Relaxed crystal structures

Cu8Ge (I4/mmm), relaxed in PBEsol:
{"group": "I4/mmm", "cell": {"a": 7.592, "c": 3.653}, "sites": [["Cu", "8h", 0.3318, 0.3318, 0], ["Cu", "8i", 0.3354, 0, 0], ["Ge", "2a", 0, 0, 0]]}

Th5Cu6 (Cmmm), relaxed in r2SCAN:
{"group": "Cmmm", "cell": {"a": 4.265, "b": 30.858, "c": 3.637}, "sites": [["Th", "2a", 0, 0, 0], ["Th", "4i", 0, 0.3822, 0], ["Th", "4j", 0, 0.1935, 0.5], ["Cu", "4i", 0, 0.2731, 0], ["Cu", "4j", 0, 0.0832, 0.5], ["Cu", "4j", 0, 0.4598, 0.5]]}

Th (Fm-3m), relaxed in r2SCAN:
{"group": "Fm-3m", "cell": {"a": 5.04}, "sites": [["Th", "4a", 0, 0, 0]]}

Cu5S4 (I-42m), relaxed in r2SCAN:
{"group": "I-42m", "cell": {"a": 5.278, "c": 10.567}, "sites": [["Cu", "2a", 0, 0, 0], ["Cu", "4c", 0, 0.5, 0], ["Cu", "4e", 0, 0, 0.2481], ["S", "8i", 0.2456, 0.2456, 0.373]]}

Cu8Ag (I4/mmm), relaxed in r2SCAN:
{"group": "I4/mmm", "cell": {"a": 2.622, "c": 31.738}, "sites": [["Cu", "4e", 0, 0, 0.1169], ["Cu", "4e", 0, 0, 0.2234], ["Cu", "4e", 0, 0, 0.3299], ["Cu", "4e", 0, 0, 0.4362], ["Ag", "2a", 0, 0, 0]]}

Cu13Ge2 (P-1), relaxed in r2SCAN:
{"group": "P-1", "cell": {"a": 4.434, "b": 6.298, "c": 6.829, "alpha": 71.27, "beta": 83.5, "gamma": 89.06}, "sites": [["Cu", "1a", 0, 0, 0], ["Cu", "2i", 0.1384, 0.2662, 0.2004], ["Cu", "2i", 0.203, 0.4043, 0.8094], ["Cu", "2i", 0.2704, 0.5319, 0.3963], ["Cu", "2i", 0.3341, 0.6651, 0.998], ["Cu", "2i", 0.3906, 0.8, 0.5994], ["Cu", "2i", 0.4644, 0.9332, 0.1942], ["Ge", "2i", 0.0781, 0.1456, 0.6093]]}

Cu13Ge2 (C2/m), relaxed in r2SCAN:
{"group": "C2/m", "cell": {"a": 12.979, "b": 3.69, "c": 7.607, "beta": 101.02}, "sites": [["Cu", "2a", 0, 0, 0], ["Cu", "4i", 0.5968, 0, 0.8672], ["Ge", "4i", 0.2003, 0, 0.7334], ["Cu", "4i", 0.8014, 0, 0.5992], ["Cu", "4i", 0.4032, 0, 0.4692], ["Cu", "4i", 0.0004, 0, 0.331], ["Cu", "4i", 0.5992, 0, 0.1998], ["Cu", "4i", 0.198, 0, 0.0643]]}

Cu (Fm-3m), relaxed in r2SCAN:
{"group": "Fm-3m", "cell": {"a": 3.577}, "sites": [["Cu", "4a", 0, 0, 0]]}

Cu5S4 (P63/mmc), relaxed in r2SCAN:
{"group": "P6_3/mmc", "cell": {"a": 3.746, "c": 24.72}, "sites": [["Cu", "4f", "1/3", "2/3", 0.0369], ["Cu", "4f", "1/3", "2/3", 0.652], ["Cu", "2c", "1/3", "2/3", 0.25], ["S", "2a", 0, 0, 0], ["S", "4f", "1/3", "2/3", 0.1262], ["S", "2d", "1/3", "2/3", 0.75]]}
